Relaxed surfaces of InNi3C (Pm-3m)

Miller indices refer to the conventional cell with roughly a = 3.8 Å. A slab's termination, or an adsorbate's site, needn't be the most stable one. Unless it was free, the lattice is the bulk crystal's, which may come from another functional.

A (100) slab (2 C, 2 In and 6 Ni atoms), relaxed in RPBE with the first 5 atoms held:
10
Lattice="3.9078 0 0 0 3.9078 0 0 0 20.2018" pbc="T T F"
In 0 0 5.659
Ni 1.954 1.954 6.03
Ni 1.954 0 7.874
Ni 0 1.954 7.874
C 1.954 1.954 7.874
In 0 0 9.819
Ni 1.954 1.954 9.812
Ni 1.954 0 11.68
Ni 0 1.954 11.68
C 1.954 1.954 11.824

A (100) slab with H added as an adsorbate (4 C, 1 H, 4 In and 12 Ni atoms), relaxed in RPBE with the first 10 atoms held:
21
Lattice="3.9078 3.9078 0 -3.9078 3.9078 0 0 0 20.2018" pbc="T T F"
In 0 0 5.659
In 0 3.908 5.659
Ni -1.954 1.954 6.03
Ni 1.954 1.954 6.03
C -1.954 1.954 7.874
Ni 0 1.954 7.874
C 1.954 1.954 7.874
Ni -1.954 3.908 7.874
Ni 1.954 3.908 7.874
Ni 0 5.862 7.874
In 0 0 9.787
Ni -1.954 1.954 9.776
Ni 1.954 1.954 9.819
In 0 3.908 9.787
Ni -0.029 1.954 11.62
Ni -1.954 3.879 11.62
Ni 1.954 3.937 11.62
Ni 0.029 5.862 11.62
C -1.954 1.954 11.776
C 1.954 1.954 12.028
H 1.954 1.954 13.144

A (100) slab with H added as an adsorbate (4 C, 1 H, 4 In and 12 Ni atoms), relaxed in RPBE with the first 10 atoms held:
21
Lattice="3.9078 3.9078 0 -3.9078 3.9078 0 0 0 20.2018" pbc="T T F"
In 0 0 5.659
In 0 3.908 5.659
Ni -1.954 1.954 6.03
Ni 1.954 1.954 6.03
C -1.954 1.954 7.874
Ni 0 1.954 7.874
C 1.954 1.954 7.874
Ni -1.954 3.908 7.874
Ni 1.954 3.908 7.874
Ni 0 5.862 7.874
In 0 0 9.715
Ni -1.954 1.954 9.828
Ni 1.954 1.954 9.828
In 0 3.908 9.917
Ni 0 1.817 11.74
Ni -2.091 3.908 11.74
Ni 2.091 3.908 11.74
Ni 0 5.998 11.74
C -1.954 1.954 11.816
C 1.954 1.954 11.816
H 0 0 12.212
